Relaxed structures from a DFT study of interstitial H near the interface of amorphous Al2O3 on amorphous InGaZn4O7

They can include metastable forms and reference structures, such as a clean host or a free molecule. Learned potentials proposed many of the starting structures, and made any amorphous part.

A periodic cell (Al52Ga11HIn11O155Zn44, charge +1), relaxed in r2SCAN:
274
Lattice="11 0 0 0 11 0 0 0 25.5228" pbc="T T T"
Al 3.611 1.347 0.04
Zn 3.555 4.423 0.069
O 8.633 7.659 0.142
Zn 0.528 1.338 0.175
O 5.575 3.997 0.212
Zn 5.022 8.638 0.308
Al 10.707 4.635 0.384
Zn 2.261 6.99 0.377
Ga 6.648 0.417 0.508
Zn 10.557 7.997 0.554
O 7.051 9.656 0.557
In 7.113 5.609 0.821
O 3.16 8.856 0.788
O 5.83 7.233 1.391
Zn 8.624 2.123 1.521
O 2.947 5.601 1.458
O 3.963 1.844 1.704
O 10.455 1.502 1.845
O 6.852 1.235 2.142
O 7.759 3.789 2.075
In 7.725 8.349 2.089
O 10.815 4.485 2.152
O 0.859 7.614 2.154
In 5.686 3.066 2.352
O 8.22 6.376 2.51
Zn 4.386 6.501 2.457
Zn 1.329 5.712 2.62
Zn 2.406 8.907 2.658
Zn 10.748 10.821 2.799
O 9.552 9.264 2.905
O 1.68 10.662 3.028
Ga 3.046 0.933 3.068
Zn 0.33 2.746 3.178
O 4.901 4.835 3.308
In 8.911 4.755 3.627
O 6.964 9.51 3.627
Zn 10.594 7.758 3.69
O 3.778 7.897 3.674
O 2.167 2.432 3.787
O 4.388 10.943 3.823
Zn 6.295 0.523 3.877
O 5.46 2.456 4.425
O 1.963 5.46 4.458
Zn 5.298 8.888 4.475
Ga 8.637 9.97 4.566
O 10.201 3.324 4.707
In 3.417 3.828 4.703
O 10.269 0.114 4.764
Zn 5.778 5.711 4.824
O 9.948 6.253 4.904
O 0.952 8.366 4.981
Zn 2.62 7.284 5.145
O 7.672 0.387 5.343
O 7.585 4.968 5.313
Zn 0.984 10.317 5.332
O 6.37 7.349 5.58
Zn 4.317 0.502 5.707
In 0.369 4.815 5.736
O 8.976 8.576 5.71
Zn 9.438 1.543 5.903
Ga 8.15 6.832 5.899
O 4.664 4.656 6.096
O 2.466 0.244 6.19
In 6.455 3.211 6.205
O 5.101 9.744 6.205
O 1.857 3.586 6.642
In 10.729 7.959 6.733
O 3.301 7.734 6.878
Zn 6.67 10.788 6.932
Zn 1.562 1.658 7.035
O 5.418 1.434 7.054
O 8.206 2.42 7.143
Zn 5.4 8.152 7.277
O 0.594 6.144 7.412
Zn 2.849 9.601 7.432
O 0.775 9.559 7.46
O 10.732 1.498 7.562
O 8.829 6.933 7.71
Zn 4.696 5.107 7.983
O 6.251 4.009 8.224
Zn 2.373 6.778 8.238
O 6.78 9.573 8.428
Zn 9.715 2.867 8.524
Ga 1.99 3.842 8.514
O 5.625 6.734 8.549
Zn 4.257 1.19 8.59
Zn 0.066 10.892 8.662
Zn 7.014 2.322 8.797
O 2.582 2.126 8.885
Zn 7.288 5.596 8.896
O 3.874 10.304 8.933
Zn 10.256 5.715 8.951
O 3.13 5.126 9.131
In 8.377 8.505 9.219
O 8.801 4.469 9.322
O 0.408 4.011 9.401
O 9.545 10.16 9.692
O 2.334 7.76 9.833
O 5.712 1.382 9.946
O 8.588 2.045 10.068
Zn 5.706 10.22 10.073
O 10.418 7.172 10.223
O 1.183 10.993 10.267
O 7.535 7.048 10.434
Zn 5.528 7.275 10.404
In 2.856 9.617 10.7
Ga 8.574 0.378 10.824
In 2.166 1.715 10.988
Ga 1.062 7.284 11.041
Ga 8.44 3.682 11.102
Zn 3.467 5.12 11.231
O 4.771 8.837 11.246
O 6.617 3.921 11.322
O 7.217 10.307 11.311
Ga 5.427 2.487 11.381
Zn 0.425 4.407 11.367
Zn 10.806 10.018 11.427
O 3.723 3.2 11.51
O 3.503 0.323 11.81
O 9.621 4.95 11.823
Zn 8.984 6.946 11.754
O 4.941 6.142 11.948
O 1.7 5.792 12.026
O 1.196 8.822 12.04
O 9.77 0.432 12.206
O 0.731 2.675 12.153
O 9.409 8.65 12.643
Zn 6.48 5.311 12.759
O 8.456 2.658 12.866
Zn 4.744 7.848 12.986
Zn 7.755 9.587 13.022
O 5.652 1.631 13.112
Ga 10.188 2.004 13.135
Al 4.136 0.546 13.412
O 8.011 6.236 13.601
Zn 0.017 8.591 13.69
Zn 9.677 5.286 13.784
O 3.013 7.545 13.867
Zn 4.31 3.286 14.035
Al 2.004 6.089 14.012
Ga 7.115 2.437 14.1
Zn 1.581 2.699 14.141
O 6.348 8.327 14.101
O 2.72 4.447 14.213
O 0.22 6.674 14.218
O 3.207 1.681 14.28
O 6.182 4.085 14.317
O 4.234 9.994 14.324
O 0.222 1.254 14.405
O 10.518 3.723 14.379
O 7.214 10.647 14.592
O 1.241 9.628 14.831
Al 2.864 8.932 14.933
Al 7.584 7.32 14.96
Al 5.792 9.771 15.242
Al 0.374 0.006 15.546
O 7.798 1.905 15.748
O 9.057 7.834 15.832
O 9.716 10.434 15.944
Al 8.133 0.198 15.961
Al 5.89 4.784 16.041
O 4.352 5.717 15.996
O 1.826 6.031 15.982
Al 0.182 6.722 16.048
O 4.581 3.266 16.138
Al 10.745 3.774 16.1
Al 2.963 4.454 16.13
O 1.486 3.272 16.249
O 6.85 6.375 16.233
O 5.321 0.178 16.54
O 10.091 5.423 16.563
O 3.19 8.434 16.585
O 6.367 8.916 16.693
O 7.38 4.154 16.968
Al 9.735 8.981 16.959
O 0.911 0.533 17.057
Al 4.824 1.801 17.086
O 0.333 8.203 17.07
O 9.847 2.854 17.235
Al 3.5 6.518 17.387
Al 1.603 2.009 17.517
Al 7.949 2.537 17.519
Al 8.51 5.404 17.491
O 7.733 0.045 17.713
Al 6.411 7.483 17.791
Al 1.925 8.678 17.824
O 3.275 1.558 17.933
O 3.067 4.747 17.917
Al 6.074 10.269 17.962
O 6.147 2.344 18.198
O 5.012 6.585 18.427
O 7.771 6.627 18.562
O 2.416 7.219 18.623
O 9.477 9.454 18.659
O 2.214 10.056 18.85
O 1.081 2.951 18.92
O 8.77 1.924 19.105
Al 10.181 3.094 19.089
O 9.158 4.594 19.055
O 5.982 8.849 19.075
Al 8.932 0.161 19.231
O 5.077 0.154 19.315
Al 3.317 0.373 19.25
Al 2.494 4.192 19.456
Al 5.719 3.115 19.707
O 6.436 4.707 20.042
Al 10.005 8.517 20.044
O 3.917 3.115 20.102
O 1.137 5.305 20.067
Al 8.179 5.642 20.108
Al 5.181 5.955 20.068
O 0.728 8.428 20.163
O 10.672 0.27 20.272
Al 2.022 6.977 20.329
O 9.358 6.993 20.443
Al 1.18 10.162 20.427
O 3.568 5.593 20.645
Al 5.033 8.672 20.561
O 7.751 10.831 20.558
O 2.446 0.445 20.807
Al 6.097 0.369 20.832
O 10.514 3.054 20.948
O 3.305 8.356 20.982
O 5.886 2.088 21.148
O 5.841 7.183 21.187
Al 0.573 4.375 21.418
O 9.498 9.187 21.631
Al 10.735 1.448 21.672
O 5.293 10.021 21.653
Al 4.231 2.637 21.84
O 8.336 5.561 21.981
O 2.179 3.772 22.068
O 1.825 6.65 22.143
Al 9.025 7.323 22.152
Al 8.394 10.497 22.226
O 0.938 10.087 22.379
O 9.236 1.137 22.542
Al 3.271 5.35 22.508
Al 2.338 0.336 22.6
Al 2.969 8.086 22.747
O 3.941 1.179 22.815
O 4.705 4.076 22.83
O 6.836 0.345 23.019
O 1.05 1.638 22.963
O 10.774 4.828 22.963
O 7.633 7.914 23.009
Al 5.958 7.236 23.071
O 4.196 6.835 23.17
Al 8.969 4.607 23.253
O 10.421 7.492 23.267
Al 10.607 9.311 23.38
Al 5.074 10.578 23.381
O 7.621 3.402 23.493
O 3.254 9.857 23.491
Al 7.919 1.648 23.593
Al 0.822 6.393 23.668
Al 1.622 3.285 23.791
O 8.959 9.939 23.89
Al 6.045 4.236 23.968
O 2.259 5.107 24.107
O 5.748 8.878 24.067
O 6.508 5.895 24.209
O 1.926 7.885 24.226
Al 7.744 8.831 24.559
O 2.986 2.772 24.825
Al 2.104 9.59 25.005
O 5.042 0.394 25.101
O 0.289 3.194 25.093
O 9.065 5.109 25.076
H 9.075 6.134 25.132
O 0.285 9.563 25.1
O 8.012 1.441 25.315
O 2.158 0.343 25.479
O 0.351 6.194 25.455

A periodic cell (Al52Ga11HIn11O155Zn44, charge +1), relaxed in r2SCAN:
274
Lattice="11 0 0 0 11 0 0 0 25.5228" pbc="T T T"
O 2.153 0.331 0.068
Al 3.596 1.349 0.14
Zn 2.418 6.786 0.127
O 5.564 3.886 0.236
Zn 3.6 4.296 0.191
Zn 0.556 1.383 0.258
O 8.816 7.509 0.286
Zn 5.073 8.595 0.258
O 7.246 9.747 0.317
Al 10.646 4.598 0.371
Ga 6.672 0.482 0.485
Zn 10.709 7.872 0.712
In 7.457 5.679 0.768
O 3.212 8.765 0.778
O 5.962 7.264 1.335
Zn 8.64 2.235 1.491
O 3.019 5.606 1.455
O 3.909 1.93 1.77
O 10.454 1.542 1.88
In 7.748 8.46 1.982
O 6.854 1.289 2.118
O 7.782 3.869 2.135
O 10.831 4.494 2.163
In 5.724 3.14 2.345
O 0.881 7.583 2.261
Zn 4.496 6.537 2.4
Zn 1.379 5.698 2.587
O 8.319 6.511 2.612
Zn 2.429 8.86 2.636
Zn 10.757 10.839 2.77
O 9.567 9.297 2.877
Ga 3.036 0.95 3.114
O 1.699 10.632 3.056
Zn 0.327 2.78 3.208
O 4.903 4.878 3.318
O 6.972 9.581 3.543
In 8.94 4.81 3.664
Zn 10.55 7.759 3.718
O 3.832 7.894 3.656
O 4.398 10.975 3.839
Zn 6.295 0.591 3.868
O 2.146 2.421 3.867
O 5.495 2.5 4.411
Zn 5.346 8.911 4.44
O 1.984 5.463 4.456
Ga 8.646 9.999 4.527
O 10.204 3.349 4.744
In 3.442 3.844 4.689
O 10.286 0.132 4.75
Zn 5.783 5.738 4.829
O 9.973 6.272 4.982
O 0.964 8.376 4.993
Zn 2.643 7.296 5.117
Zn 1.029 10.327 5.218
O 7.687 0.409 5.321
O 7.591 4.999 5.336
O 6.377 7.381 5.565
Zn 4.308 0.469 5.734
In 0.403 4.828 5.748
O 8.981 8.602 5.676
Zn 9.448 1.558 5.89
Ga 8.153 6.863 5.888
O 4.675 4.669 6.101
O 2.449 0.216 6.204
In 6.463 3.233 6.203
O 5.159 9.752 6.18
O 1.871 3.587 6.654
In 10.735 7.967 6.717
O 3.301 7.749 6.87
Zn 6.699 10.81 6.917
O 5.417 1.446 7.043
Zn 1.555 1.663 7.006
O 8.202 2.414 7.149
Zn 5.373 8.162 7.25
O 0.61 6.155 7.431
Zn 2.782 9.591 7.463
O 10.732 1.505 7.563
O 0.764 9.514 7.551
O 8.827 6.962 7.705
Zn 4.702 5.117 7.983
O 6.259 4.022 8.233
Zn 2.378 6.79 8.236
O 6.793 9.628 8.441
Zn 9.711 2.874 8.516
Ga 1.998 3.84 8.516
O 5.63 6.756 8.531
Zn 4.257 1.186 8.573
Zn 0.053 10.905 8.661
Zn 7.01 2.322 8.79
O 2.589 2.126 8.885
Zn 7.301 5.619 8.865
Zn 10.271 5.723 8.937
O 3.87 10.301 8.923
O 3.137 5.126 9.134
In 8.376 8.521 9.185
O 8.808 4.485 9.311
O 0.413 4.01 9.402
O 9.531 10.172 9.71
O 5.706 1.392 9.939
O 2.384 7.738 9.86
O 8.588 2.057 10.081
Zn 5.709 10.234 10.07
O 10.439 7.17 10.221
O 1.184 -0.001 10.268
O 7.536 7.07 10.417
Zn 5.525 7.291 10.385
In 2.859 9.626 10.695
Ga 8.561 0.387 10.838
In 2.175 1.72 10.972
Ga 1.079 7.284 11.038
Ga 8.44 3.7 11.085
Zn 3.471 5.121 11.209
O 4.776 8.848 11.247
O 6.622 3.915 11.341
Ga 5.427 2.485 11.38
Zn 0.419 4.416 11.353
Zn 10.804 10.021 11.402
O 7.18 10.365 11.355
O 3.728 3.204 11.524
Zn 8.993 6.952 11.716
O 3.51 0.335 11.81
O 9.614 4.967 11.811
O 4.94 6.148 11.93
O 1.7 5.788 12.036
O 1.19 8.828 12.032
O 0.737 2.683 12.136
O 9.77 0.427 12.215
O 9.38 8.643 12.629
Zn 6.472 5.321 12.748
O 8.485 2.692 12.899
Zn 4.71 7.841 12.968
Zn 7.719 9.556 13.013
O 5.657 1.645 13.129
Ga 10.204 2.003 13.105
Al 4.132 0.554 13.416
O 7.994 6.225 13.616
Zn 10.99 8.6 13.665
Zn 9.67 5.308 13.765
O 2.995 7.547 13.874
Zn 4.328 3.278 14.028
Al 1.998 6.084 13.987
Ga 7.125 2.458 14.104
Zn 1.596 2.744 14.107
O 6.302 8.279 14.119
O 2.778 4.472 14.213
O 0.222 6.701 14.217
O 3.204 1.692 14.286
O 6.187 4.1 14.328
O 4.201 9.991 14.308
O 0.226 1.31 14.407
O 10.612 3.81 14.355
O 7.171 10.581 14.606
O 1.203 9.64 14.811
Al 2.828 8.942 14.926
Al 7.563 7.307 14.963
Al 5.734 9.721 15.239
Al 0.373 0.041 15.518
O 7.784 1.876 15.762
O 9.005 7.915 15.79
Al 8.089 0.166 15.941
O 4.394 5.749 16.041
O 1.823 5.996 15.969
Al 0.214 6.717 16.035
O 9.715 10.495 15.954
Al 10.803 3.853 16.073
Al 2.991 4.479 16.128
Al 5.899 4.772 16.052
O 1.529 3.295 16.234
O 4.607 3.274 16.17
O 6.945 6.36 16.319
O 5.275 0.172 16.525
O 10.076 5.476 16.579
O 3.159 8.472 16.583
O 6.16 8.829 16.718
O 7.37 4.142 16.948
Al 9.763 9.001 16.894
O 0.952 0.527 17.027
Al 4.848 1.797 17.115
O 0.333 8.182 17.061
O 9.893 2.909 17.161
Al 1.637 2.009 17.459
Al 8.025 2.585 17.482
Al 8.46 5.436 17.471
Al 3.57 6.503 17.464
O 7.633 10.865 17.655
Al 1.917 8.673 17.83
O 3.095 4.747 17.934
Al 6.443 7.476 17.872
Al 5.939 10.196 17.929
O 3.283 1.561 17.954
O 6.201 2.308 18.241
O 5.069 6.553 18.511
O 2.473 7.242 18.647
O 9.521 9.39 18.613
O 7.847 6.657 18.66
O 8.914 1.765 18.93
O 1.106 2.909 18.883
O 2.104 10.047 18.888
Al 10.227 3.059 19.017
O 9.051 4.453 19.002
Al 8.776 0.026 19.05
O 6.003 8.848 19.147
O 4.991 0.111 19.281
Al 3.222 0.358 19.265
Al 2.496 4.145 19.449
Al 5.737 3.098 19.736
Al 9.983 8.213 19.889
O 1.191 5.291 20.027
O 3.93 3.111 20.135
O 6.455 4.682 20.095
Al 8.229 5.522 20.169
Al 5.226 5.955 20.172
O 0.702 8.345 20.164
Al 2.053 6.948 20.346
O 9.618 6.639 20.512
Al 1.12 10.056 20.525
O 7.76 10.926 20.51
O 10.529 0.138 20.635
Al 5.05 8.68 20.645
Al 6.078 0.337 20.725
O 3.599 5.621 20.709
O 2.348 0.413 20.834
O 10.558 3.115 20.87
O 3.305 8.374 21.028
O 5.892 2.027 21.167
O 5.868 7.206 21.29
O 9.173 8.91 21.271
Al 0.542 4.48 21.422
Al 10.758 1.608 21.731
O 5.297 10.09 21.667
Al 9.027 10.601 21.769
Al 4.26 2.631 21.87
O 2.124 3.805 22.099
O 8.222 5.594 22.071
Al 8.98 7.322 22.148
O 1.796 6.623 22.162
O 0.957 9.948 22.445
O 9.187 1.334 22.46
Al 2.303 0.315 22.626
Al 3.269 5.351 22.554
O 3.919 1.166 22.801
O 4.687 4.076 22.848
Al 2.932 8.101 22.779
O 1.05 1.619 22.994
O 10.701 4.86 22.96
O 4.17 6.859 23.246
Al 5.977 7.229 23.18
O 7.681 7.932 23.242
O 10.384 7.528 23.271
O 6.826 0.188 23.364
O 7.491 3.349 23.429
Al 8.857 4.608 23.373
Al 4.968 10.648 23.404
O 3.209 9.892 23.543
O 9.177 10.042 23.529
Al 7.897 1.621 23.593
Al 10.761 9.241 23.605
Al 0.725 6.362 23.656
Al 1.661 3.296 23.826
Al 6.009 4.198 24.036
O 5.633 8.946 23.981
Al 7.48 9.539 24.021
O 2.291 5.12 24.149
O 1.845 7.925 24.217
O 6.496 5.858 24.27
O 3.036 2.729 24.799
H 8.654 7.626 24.854
O 0.401 3.194 25.132
Al 2.131 9.582 25.112
O 4.988 0.376 25.196
O 9.032 4.719 25.152
O 8.092 1.48 25.319
O 0.3 9.541 25.288
O 0.367 6.14 25.447

A periodic cell (Al52Ga11HIn11O155Zn44, charge -1), relaxed in r2SCAN:
274
Lattice="11 0 0 0 11 0 0 0 25.5228" pbc="T T T"
Al 3.886 1.47 0.121
O 5.696 3.969 0.14
H 10.257 9.081 0.209
Al 10.582 4.535 0.304
Zn 5.21 8.566 0.344
Ga 6.923 0.411 0.428
O 8.54 7.35 0.448
Zn 3.666 4.091 0.509
In 7.277 5.632 0.515
O 7.331 9.639 0.453
Zn 10.614 7.661 0.746
O 2.808 0.271 0.788
O 3.276 8.624 0.753
O 2.993 5.667 1.293
Zn 8.682 2.34 1.423
O 5.971 7.155 1.458
O 4.117 2.306 1.672
O 10.437 1.54 1.778
O 7.013 1.308 2.054
O 7.848 4.056 2.067
O 10.769 4.464 2.105
In 7.729 8.336 2.193
O 0.759 7.485 2.322
In 5.902 3.183 2.361
Zn 4.386 6.514 2.402
Zn 1.384 5.654 2.462
Zn 2.314 8.734 2.566
Ga 2.973 0.822 2.683
Zn 10.686 10.863 2.714
O 9.495 9.377 2.952
Zn 0.34 2.728 3.118
O 1.599 10.499 3.065
O 4.889 4.853 3.268
O 8.473 6.824 3.454
O 4.341 0.047 3.642
O 2.179 2.312 3.603
O 3.742 7.862 3.649
O 6.882 9.59 3.594
In 9.021 4.784 3.705
Zn 6.284 0.559 3.771
Zn 10.428 7.721 3.756
O 5.595 2.47 4.347
O 2.001 5.34 4.366
Zn 5.27 8.852 4.407
In 3.472 3.701 4.529
Ga 8.654 10.033 4.572
O 10.251 3.286 4.692
O 10.291 0.164 4.763
Zn 5.732 5.673 4.838
O 0.914 8.319 5.015
Zn 1.047 10.28 5.041
Zn 2.57 7.205 5.096
O 10.083 6.161 5.214
O 7.652 0.422 5.313
O 7.55 4.91 5.269
O 6.316 7.339 5.533
Zn 4.189 0.435 5.552
Ga 8.156 6.878 5.583
O 8.977 8.621 5.718
In 0.485 4.725 5.762
Zn 9.451 1.538 5.902
O 4.612 4.556 6.037
O 5.038 9.732 6.116
O 2.381 0.104 6.195
In 6.466 3.168 6.17
O 1.872 3.448 6.653
In 10.722 7.833 6.73
O 3.285 7.653 6.842
Zn 6.579 10.803 6.839
O 5.295 1.413 6.921
Zn 1.532 1.543 7.055
O 8.201 2.377 7.16
Zn 5.333 8.122 7.189
Zn 2.754 9.508 7.419
O 0.674 6.038 7.503
O 10.708 1.405 7.603
O 8.784 6.912 7.66
O 0.779 9.259 7.754
Zn 4.684 5.082 7.91
O 6.261 4.012 8.169
Zn 2.378 6.762 8.271
O 6.721 9.637 8.386
Zn 4.236 1.119 8.504
Zn 9.723 2.814 8.538
Ga 1.99 3.779 8.505
O 5.609 6.724 8.491
Zn 0.036 10.774 8.643
Zn 7.342 5.631 8.708
Zn 7.006 2.34 8.791
O 2.578 2.059 8.892
Zn 10.273 5.671 8.929
O 3.841 10.243 8.9
In 8.315 8.496 9.032
O 3.153 5.044 9.116
O 8.793 4.452 9.295
O 0.409 3.908 9.419
O 9.466 10.113 9.697
O 5.673 1.385 9.887
O 2.492 7.618 9.945
O 8.567 2.031 10.078
Zn 5.697 10.212 10.055
O 10.481 7.087 10.241
O 1.162 10.944 10.265
O 7.537 7.088 10.363
Zn 5.524 7.254 10.351
In 2.852 9.581 10.675
Ga 8.54 0.357 10.825
In 2.144 1.674 10.966
Ga 8.411 3.683 11.065
Ga 1.106 7.226 11.052
Zn 3.472 5.092 11.18
O 4.79 8.825 11.236
O 6.593 3.873 11.336
Ga 5.397 2.442 11.361
Zn 0.394 4.378 11.354
Zn 10.764 9.953 11.365
O 7.117 10.426 11.392
O 3.704 3.167 11.528
Zn 8.986 6.96 11.658
O 3.487 0.293 11.814
O 9.585 4.936 11.801
O 4.938 6.127 11.915
O 1.694 5.725 12.049
O 1.176 8.792 12.015
O 9.773 0.399 12.179
O 0.724 2.647 12.15
O 9.358 8.642 12.616
Zn 6.463 5.295 12.738
O 8.459 2.649 12.882
Zn 4.72 7.823 12.956
Zn 7.701 9.567 13.013
O 5.622 1.628 13.128
Ga 10.179 1.966 13.096
Al 4.105 0.526 13.42
O 7.973 6.225 13.601
Zn 10.981 8.601 13.647
Zn 9.643 5.292 13.744
O 2.988 7.523 13.85
Zn 4.303 3.256 14.016
Al 1.967 6.063 13.973
Ga 7.104 2.437 14.096
Zn 1.565 2.715 14.117
O 6.299 8.294 14.133
O 2.755 4.448 14.204
O 0.179 6.697 14.168
O 3.176 1.664 14.29
O 6.176 4.086 14.32
O 4.2 9.979 14.344
O 0.184 1.277 14.416
O 10.563 3.783 14.355
O 7.185 10.6 14.622
O 1.215 9.624 14.802
Al 2.831 8.9 14.927
Al 7.561 7.302 14.961
Al 5.751 9.744 15.269
Al 0.358 0.005 15.523
O 7.764 1.888 15.757
O 9.036 7.858 15.796
O 1.753 5.985 15.909
O 9.701 10.45 15.943
Al 8.101 0.183 15.974
Al 5.881 4.778 16.042
O 4.364 5.75 16.021
Al 0.139 6.73 15.993
O 4.579 3.281 16.144
Al 10.754 3.829 16.076
Al 2.948 4.491 16.101
O 1.49 3.279 16.222
O 6.894 6.369 16.297
O 5.297 0.182 16.554
O 10.048 5.456 16.565
O 3.147 8.392 16.581
O 6.275 8.89 16.741
Al 9.727 8.982 16.933
O 0.921 0.519 17.028
O 7.361 4.152 16.961
O 0.318 8.189 17.035
Al 4.83 1.816 17.098
O 9.847 2.89 17.185
Al 3.553 6.529 17.443
Al 1.602 2.002 17.461
Al 7.961 2.555 17.505
Al 8.451 5.441 17.484
O 7.697 10.992 17.714
Al 1.889 8.641 17.838
O 3.267 1.584 17.93
O 3.034 4.781 17.889
Al 6.41 7.499 17.873
Al 6.034 10.264 17.99
O 6.147 2.374 18.218
O 5.035 6.566 18.506
O 7.807 6.679 18.63
O 2.445 7.215 18.649
O 9.45 9.407 18.628
O 2.22 10.045 18.812
O 1.062 2.952 18.855
O 8.824 1.869 19.026
Al 10.171 3.091 19.037
O 9.084 4.549 19.033
O 5.941 8.857 19.143
Al 8.906 0.108 19.232
Al 3.298 0.369 19.222
O 5.057 0.178 19.305
Al 2.409 4.168 19.376
Al 5.691 3.196 19.697
O 0.687 8.407 20.034
Al 9.948 8.393 19.989
O 3.879 3.251 20.065
O 6.417 4.774 20.091
O 1.156 5.301 20.064
Al 8.21 5.624 20.16
Al 5.172 6.03 20.203
O 10.673 0.205 20.32
Al 2.01 6.993 20.357
Al 1.195 10.103 20.404
O 9.525 6.813 20.52
Al 4.969 8.758 20.639
O 7.727 10.938 20.556
Al 6.081 0.443 20.833
O 2.427 0.463 20.759
O 3.541 5.771 20.76
O 10.521 3.064 20.877
O 3.23 8.472 21.012
O 5.822 2.159 21.122
O 5.758 7.295 21.347
Al 0.528 4.399 21.413
O 9.16 9.06 21.408
Al 10.737 1.474 21.621
O 5.242 10.134 21.671
Al 4.153 2.744 21.804
O 8.198 5.654 22.043
O 2.125 3.808 22.083
O 1.679 6.78 22.184
Al 8.948 7.401 22.187
Al 8.47 10.488 22.222
O 1.156 9.829 22.28
O 9.244 1.19 22.486
Al 2.373 0.369 22.56
Al 3.182 5.484 22.556
Al 2.652 8.366 22.746
O 3.935 1.281 22.758
O 4.599 4.191 22.777
O 1.06 1.602 22.878
O 10.651 4.878 22.889
O 6.925 0.311 23.027
Al 5.869 7.427 23.207
O 7.458 3.402 23.308
Al 8.852 4.624 23.278
O 10.339 7.586 23.321
O 7.649 7.969 23.291
O 3.931 7.046 23.366
Al 5.128 10.643 23.425
Al 7.917 1.709 23.511
O 3.253 10.091 23.641
Al 0.611 6.345 23.651
Al 0.021 9.306 23.724
Al 1.679 3.291 23.813
O 9.295 9.946 23.81
Al 5.949 4.26 23.888
O 2.163 5.181 24.076
O 6.309 5.945 24.133
O 5.514 8.98 24.069
O 1.605 8.238 24.307
Al 8.358 8.728 24.745
O 3.034 2.728 24.803
O 0.771 10.555 24.871
O 0.351 3.139 25.044
O 5.29 0.583 25.069
O 8.97 4.653 25.058
O 8.237 1.5 25.218
Zn 2.811 6.819 25.238
Al 2.369 9.829 25.249
Zn 0.194 1.247 25.43
O 0.263 6.077 25.41
